Relaxed crystal structures

La2MgGeO6 (R-3), relaxed in r2SCAN+U:
{"group": "R-3", "cell": {"a": 5.52, "c": 13.334}, "sites": [["La", "6c", 0, 0, 0.2506], ["Mg", "3a", 0, 0, 0], ["Ge", "3b", 0, 0, 0.5], ["O", "18f", 0.1161, 0.3481, 0.0857]]}

La2MgSiO6 (R-3), relaxed in r2SCAN+U:
{"group": "R-3", "cell": {"a": 5.399, "c": 13.144}, "sites": [["La", "6c", 0, 0, 0.2502], ["Mg", "3a", 0, 0, 0], ["Si", "3b", 0, 0, 0.5], ["O", "18f", 0.1411, 0.3553, 0.0881]]}

La2MgSnO6 (P21/c), relaxed in r2SCAN+U:
{"group": "P2_1/n", "cell": {"a": 5.64, "b": 5.733, "c": 8.032, "beta": 90.14}, "sites": [["La", "4e", 0.9893, 0.0412, 0.2504], ["Mg", "2b", 0.5, 0, 0], ["Sn", "2c", 0, 0.5, 0], ["O", "4e", 0.091, 0.4732, 0.2484], ["O", "4e", 0.7095, 0.2934, 0.0481], ["O", "4e", 0.7057, 0.2903, 0.4506]]}

LaBiMgGeO6 (R3), relaxed in r2SCAN+U:
{"group": "R3", "cell": {"a": 5.493, "c": 13.56}, "sites": [["La", "3a", 0, 0, 0.257], ["Bi", "3a", 0, 0, 0.775], ["Mg", "3a", 0, 0, 0.0049], ["Ge", "3a", 0, 0, 0.4976], ["O", "9b", 0.1114, 0.3503, 0.0836], ["O", "9b", 0.8885, 0.6659, 0.9059]]}

CaMg(CO3)2 (R-3), relaxed in r2SCAN+U:
{"group": "R-3", "cell": {"a": 4.81, "c": 15.936}, "sites": [["Ca", "3a", 0, 0, 0], ["Mg", "3b", 0, 0, 0.5], ["C", "6c", 0, 0, 0.2427], ["O", "18f", 0.2483, 0.9658, 0.2437]]}

Sr2La6Mg4Ge4O23 (P1), relaxed in r2SCAN+U:
{"group": "P1", "cell": {"a": 7.776, "b": 7.795, "c": 7.754, "alpha": 90.19, "beta": 90.16, "gamma": 90.11}, "sites": [["La", "1a", 0.75, 0.25, 0.25], ["La", "1a", 0.2313, 0.7348, 0.2475], ["La", "1a", 0.7412, 0.7436, 0.251], ["La", "1a", 0.2371, 0.2444, 0.7591], ["La", "1a", 0.7498, 0.2587, 0.7543], ["La", "1a", 0.229, 0.731, 0.7536], ["Sr", "1a", 0.2285, 0.2506, 0.2496], ["Sr", "1a", 0.7474, 0.7348, 0.752], ["Mg", "1a", 0.4836, -0.0044, 0.0234], ["Mg", "1a", -0.0112, 0.4936, 0.0034], ["Mg", "1a", -0.0104, -0.0065, 0.5059], ["Mg", "1a", 0.4892, 0.4929, 0.5069], ["Ge", "1a", -0.0122, -0.0081, 0.0001], ["Ge", "1a", 0.4894, 0.4927, 0.0008], ["Ge", "1a", 0.4838, -0.0047, 0.4851], ["Ge", "1a", -0.0101, 0.4932, 0.5007], ["O", "1a", 0.2334, -0.0048, 0.9559], ["O", "1a", 0.7425, 0.9864, 0.0364], ["O", "1a", 0.9809, 0.233, 0.0265], ["O", "1a", -0.0031, 0.7518, 0.9828], ["O", "1a", 0.0197, 0.9648, 0.2426], ["O", "1a", 0.9503, 0.0204, 0.7631], ["O", "1a", 0.7297, 0.4936, 0.9742], ["O", "1a", 0.2489, 0.4926, 0.0337], ["O", "1a", 0.4849, 0.738, 0.0192], ["O", "1a", 0.4966, 0.2455, 0.9694], ["O", "1a", 0.5257, 0.4753, 0.2444], ["O", "1a", 0.4506, 0.5092, 0.7631], ["O", "1a", 0.7234, 0.0017, 0.4694], ["O", "1a", 0.2582, 0.9852, 0.5663], ["O", "1a", 0.4909, 0.2192, 0.5606], ["O", "1a", 0.4976, 0.7619, 0.5098], ["O", "1a", 0.4383, 0.0107, 0.2639], ["O", "1a", 0.2309, 0.5037, 0.4714], ["O", "1a", 0.7484, 0.4824, 0.5296], ["O", "1a", 0.9881, 0.7338, 0.5219], ["O", "1a", -0.0086, 0.2527, 0.479], ["O", "1a", 0.0177, 0.471, 0.7441], ["O", "1a", 0.9555, 0.5177, 0.2599]]}

Nd2MgGeO6 (P21/c), relaxed in r2SCAN:
{"group": "P2_1/n", "cell": {"a": 5.434, "b": 5.494, "c": 7.711, "beta": 89.82}, "sites": [["Nd", "4e", 0.9902, 0.0404, 0.2501], ["Mg", "2b", 0.5, 0, 0], ["Ge", "2c", 0, 0.5, 0], ["O", "4e", 0.0778, 0.4829, 0.2396], ["O", "4e", 0.7262, 0.2946, 0.0409], ["O", "4e", 0.7042, 0.2757, 0.4571]]}

La8Mg4Ga2Ge2O23 (P1), relaxed in r2SCAN+U:
{"group": "P1", "cell": {"a": 7.84, "b": 7.809, "c": 7.782, "alpha": 90.63, "beta": 90.6, "gamma": 90.05}, "sites": [["La", "1a", 0.75, 0.245, 0.25], ["La", "1a", 0.236, 0.7327, 0.2372], ["La", "1a", 0.7466, 0.7446, 0.255], ["La", "1a", 0.2447, 0.2404, 0.7453], ["La", "1a", 0.7534, 0.2553, 0.7525], ["La", "1a", 0.2443, 0.7337, 0.7468], ["La", "1a", 0.231, 0.229, 0.243], ["La", "1a", 0.7629, 0.737, 0.7549], ["Mg", "1a", 0.4903, -0.0115, 0.0183], ["Mg", "1a", -0.0032, 0.4883, 0.0014], ["Mg", "1a", -0.0041, -0.01, 0.5009], ["Mg", "1a", 0.4969, 0.4906, 0.5074], ["Ga", "1a", -0.006, -0.0118, -0.0062], ["Ge", "1a", 0.495, 0.4882, 0.0002], ["Ga", "1a", 0.4922, -0.0094, 0.4861], ["Ge", "1a", -0.0024, 0.491, 0.4971], ["O", "1a", 0.2479, 0.0188, 0.9463], ["O", "1a", 0.7402, 0.9487, 0.0234], ["O", "1a", 0.968, 0.2352, 0.0341], ["O", "1a", 0.0291, 0.7404, 0.9718], ["O", "1a", 0.038, 0.9625, 0.2434], ["O", "1a", 0.9407, 0.0166, 0.7513], ["O", "1a", 0.7354, 0.5176, 0.9671], ["O", "1a", 0.257, 0.4552, 0.0381], ["O", "1a", 0.4602, 0.73, 0.0038], ["O", "1a", 0.5334, 0.2439, 0.986], ["O", "1a", 0.5342, 0.4874, 0.243], ["O", "1a", 0.4551, 0.4917, 0.7647], ["O", "1a", 0.7392, 0.0073, 0.4461], ["O", "1a", 0.2548, 0.9751, 0.5611], ["O", "1a", 0.4921, 0.2249, 0.5497], ["O", "1a", 0.5269, 0.757, 0.542], ["O", "1a", 0.4335, -0.0072, 0.256], ["O", "1a", 0.2376, 0.5107, 0.4674], ["O", "1a", 0.7577, 0.4705, 0.528], ["O", "1a", 0.9789, 0.7294, 0.5291], ["O", "1a", 0.0154, 0.2518, 0.4663], ["O", "1a", 0.0214, 0.4632, 0.7393], ["O", "1a", 0.9623, 0.5208, 0.2592]]}

La10Mg5Ga2Ge3O29 (P1), relaxed in r2SCAN+U:
{"group": "P1", "cell": {"a": 9.535, "b": 9.47, "c": 7.825, "alpha": 66.27, "beta": 66.34, "gamma": 81.33}, "sites": [["La", "1a", 0.1, 0.3, 0.05], ["La", "1a", 0.4972, 0.4898, 0.2418], ["La", "1a", 0.8996, 0.6917, 0.4461], ["La", "1a", 0.3069, 0.8897, 0.6293], ["La", "1a", 0.7106, 0.0915, 0.8477], ["La", "1a", 0.8974, 0.6917, 0.9402], ["La", "1a", 0.3026, 0.8972, 0.1474], ["La", "1a", 0.699, 0.0952, 0.3427], ["La", "1a", 0.1014, 0.3014, 0.5266], ["La", "1a", 0.499, 0.494, 0.7505], ["Mg", "1a", 0.0051, -0.0033, 0.4905], ["Mg", "1a", 0.4218, 0.1974, 0.6839], ["Mg", "1a", 0.8021, 0.3942, 0.8927], ["Mg", "1a", 0.2028, 0.6028, 0.0866], ["Mg", "1a", 0.602, 0.7882, 0.2937], ["Ga", "1a", 0.9909, 0.9836, 0.0081], ["Ga", "1a", 0.4008, 0.1912, 0.1913], ["Ge", "1a", 0.8004, 0.397, 0.3936], ["Ge", "1a", 0.1978, 0.5909, 0.5956], ["Ge", "1a", 0.6015, 0.7953, 0.7932], ["O", "1a", 0.8216, 0.8533, 0.169], ["O", "1a", 0.8833, 0.1777, 0.9916], ["O", "1a", 0.1494, 0.8321, 0.9754], ["O", "1a", 0.0419, 0.9946, 0.2142], ["O", "1a", 0.9948, 0.0262, 0.7442], ["O", "1a", 0.5824, 0.3206, 0.0095], ["O", "1a", 0.2233, 0.0627, 0.3697], ["O", "1a", 0.2729, 0.3792, 0.1889], ["O", "1a", 0.5331, 0.0091, 0.1907], ["O", "1a", 0.4297, 0.1783, 0.4385], ["O", "1a", 0.3519, 0.1978, 0.9564], ["O", "1a", 0.9786, 0.5253, 0.212], ["O", "1a", 0.6315, 0.2659, 0.5749], ["O", "1a", 0.6734, 0.5676, 0.4003], ["O", "1a", 0.9268, 0.2212, 0.3926], ["O", "1a", 0.8407, 0.3921, 0.6146], ["O", "1a", 0.7645, 0.4038, 0.1685], ["O", "1a", 0.3804, 0.7081, 0.4232], ["O", "1a", 0.0192, 0.4736, 0.7728], ["O", "1a", 0.0788, 0.7728, 0.5929], ["O", "1a", 0.308, 0.4011, 0.6], ["O", "1a", 0.2337, 0.5832, 0.8207], ["O", "1a", 0.1662, 0.6053, 0.3643], ["O", "1a", 0.7812, 0.9233, 0.6235], ["O", "1a", 0.4288, 0.663, 0.9634], ["O", "1a", 0.4768, 0.9716, 0.7945], ["O", "1a", 0.7275, 0.6176, 0.792], ["O", "1a", 0.6319, 0.7798, 0.0233], ["O", "1a", 0.5766, 0.8051, 0.5605]]}

La10Mg5Ga2Ge3O29 (P1), relaxed in r2SCANh:
{"group": "P1", "cell": {"a": 9.51, "b": 9.447, "c": 7.806, "alpha": 66.27, "beta": 66.32, "gamma": 81.32}, "sites": [["La", "1a", 0.1, 0.3, 0.05], ["La", "1a", 0.4972, 0.4896, 0.2418], ["La", "1a", 0.8995, 0.6916, 0.4462], ["La", "1a", 0.3068, 0.8895, 0.6292], ["La", "1a", 0.7105, 0.0914, 0.8476], ["La", "1a", 0.8974, 0.6915, 0.9401], ["La", "1a", 0.3026, 0.897, 0.1474], ["La", "1a", 0.699, 0.0951, 0.3425], ["La", "1a", 0.1013, 0.3013, 0.5265], ["La", "1a", 0.499, 0.4939, 0.7506], ["Mg", "1a", 0.0051, -0.0035, 0.4904], ["Mg", "1a", 0.4219, 0.1973, 0.6838], ["Mg", "1a", 0.8022, 0.3941, 0.8926], ["Mg", "1a", 0.2028, 0.6027, 0.0865], ["Mg", "1a", 0.6019, 0.788, 0.2938], ["Ga", "1a", 0.9907, 0.9834, 0.0081], ["Ga", "1a", 0.4008, 0.191, 0.1914], ["Ge", "1a", 0.8003, 0.3968, 0.3935], ["Ge", "1a", 0.1978, 0.5907, 0.5956], ["Ge", "1a", 0.6015, 0.7952, 0.7931], ["O", "1a", 0.8214, 0.8535, 0.1687], ["O", "1a", 0.884, 0.1777, 0.9907], ["O", "1a", 0.1492, 0.8321, 0.9758], ["O", "1a", 0.0414, 0.9945, 0.2142], ["O", "1a", 0.9951, 0.0257, 0.7443], ["O", "1a", 0.5825, 0.3201, 0.01], ["O", "1a", 0.2232, 0.0629, 0.3693], ["O", "1a", 0.2732, 0.3792, 0.1883], ["O", "1a", 0.5328, 0.0089, 0.1915], ["O", "1a", 0.429, 0.1785, 0.4386], ["O", "1a", 0.3526, 0.1976, 0.9563], ["O", "1a", 0.9785, 0.5249, 0.2127], ["O", "1a", 0.6314, 0.2661, 0.5742], ["O", "1a", 0.6737, 0.5674, 0.3997], ["O", "1a", 0.9264, 0.2212, 0.393], ["O", "1a", 0.8401, 0.3919, 0.6147], ["O", "1a", 0.7651, 0.4037, 0.1684], ["O", "1a", 0.3803, 0.7076, 0.4238], ["O", "1a", 0.0192, 0.4739, 0.7722], ["O", "1a", 0.0792, 0.7726, 0.5923], ["O", "1a", 0.3077, 0.4011, 0.6007], ["O", "1a", 0.2331, 0.5832, 0.8207], ["O", "1a", 0.1667, 0.6049, 0.3644], ["O", "1a", 0.7811, 0.9227, 0.6238], ["O", "1a", 0.4288, 0.6633, 0.963], ["O", "1a", 0.477, 0.9714, 0.7937], ["O", "1a", 0.7272, 0.6175, 0.7927], ["O", "1a", 0.6314, 0.7799, 0.0232], ["O", "1a", 0.577, 0.8046, 0.5607]]}

MgMoO4 (C2/m), relaxed in r2SCAN+U:
{"group": "C2/m", "cell": {"a": 10.293, "b": 9.276, "c": 7.044, "beta": 107.19}, "sites": [["Mg", "4g", 0.5, 0.1791, 0], ["Mg", "4i", 0.7992, 0.5, 0.6422], ["Mo", "4h", 0.5, 0.2497, 0.5], ["Mo", "4i", 0.7302, 0.5, 0.0949], ["O", "8j", 0.5416, 0.1527, 0.3036], ["O", "4i", 0.8592, 0.5, 0.9608], ["O", "8j", 0.6343, 0.344, 1.0281], ["O", "4i", 0.3007, 0, 0.3548], ["O", "8j", 0.642, 0.3555, 0.6083]]}
